Relaxed structures: Fm-3m Al(111) on P42/mnm MoO2(101)

4 cells of Al(111) on 1 of MoO2(101), with [1-21] along [010]; the film is strained by +0.8% and −0.3% in the plane and +0.0% along its normal. The learned potential PET-MAD placed the film on the substrate, for up to three pairs of terminations. DFT then relaxed up to 6 Å on each side of the interface, with the rest of the substrate held and the rest of the film rigid, and the same atoms of each slab alone.

The interface (Al24Mo10O20), relaxed in r2SCAN+rVV10:
54
Lattice="4.912 0 0 0 5.6079 0 0 0 38.4" pbc="T T F"
O 1.121 1.42 7.142
O 1.338 4.228 7.143
Mo 2.301 2.648 7.88
Mo 0.161 5.453 7.88
O 3.556 1.129 8.341
O 3.813 3.932 8.339
O 1.081 0.258 9.493
O 1.376 3.062 9.491
Mo 2.52 1.494 10.053
Mo 4.85 4.297 10.05
O 3.924 2.633 10.811
O 3.447 5.438 10.812
O 1.475 1.468 11.84
O 0.985 4.268 11.841
Mo 0 2.611 12.586
Mo 2.456 5.415 12.586
O 3.836 1.04 13.145
O 3.531 3.844 13.146
O 1.39 0.219 14.217
O 1.067 3.022 14.217
Mo 4.867 1.465 14.795
Mo 2.502 4.271 14.797
O 3.421 2.59 15.52
O 3.945 5.394 15.514
O 0.991 1.446 16.561
O 1.468 4.247 16.566
Mo 2.371 2.483 17.404
Mo 0.088 5.292 17.414
O 3.629 1.044 17.834
O 3.751 3.844 17.84
Al 3.723 1.176 19.663
Al 3.751 3.953 19.667
Al 1.266 5.4 19.835
Al 1.248 2.592 19.864
Al 2.946 5.375 22.033
Al 0.464 1.16 22.081
Al 2.925 2.573 22.084
Al 0.469 3.986 22.082
Al 2.091 1.172 24.39
Al 4.547 2.574 24.39
Al 2.091 3.976 24.39
Al 4.547 5.378 24.39
Al 3.729 1.172 26.686
Al 1.273 2.574 26.686
Al 3.729 3.976 26.686
Al 1.273 5.378 26.686
Al 0.452 1.167 28.978
Al 2.908 2.569 28.978
Al 0.452 3.971 28.978
Al 2.908 5.373 28.978
Al 2.086 1.161 31.293
Al 4.542 2.563 31.293
Al 2.086 3.965 31.293
Al 4.542 5.367 31.293

The strained slab of Fm-3m Al(111) alone (Al24), relaxed in r2SCAN+rVV10:
24
Lattice="4.912 0 0 0 5.6079 0 0 0 25.6" pbc="T T F"
Al 3.738 1.094 7.045
Al 1.282 2.496 7.046
Al 3.738 3.898 7.045
Al 1.282 5.301 7.046
Al 0.464 1.091 9.361
Al 2.919 2.493 9.361
Al 0.464 3.895 9.361
Al 2.919 5.297 9.361
Al 2.092 1.092 11.652
Al 4.548 2.494 11.652
Al 2.092 3.896 11.652
Al 4.548 5.298 11.652
Al 3.729 1.092 13.948
Al 1.273 2.494 13.948
Al 3.729 3.896 13.948
Al 1.273 5.298 13.948
Al 0.453 1.088 16.24
Al 2.909 2.49 16.24
Al 0.453 3.892 16.24
Al 2.909 5.294 16.24
Al 2.086 1.082 18.555
Al 4.542 2.484 18.555
Al 2.086 3.886 18.555
Al 4.542 5.288 18.555
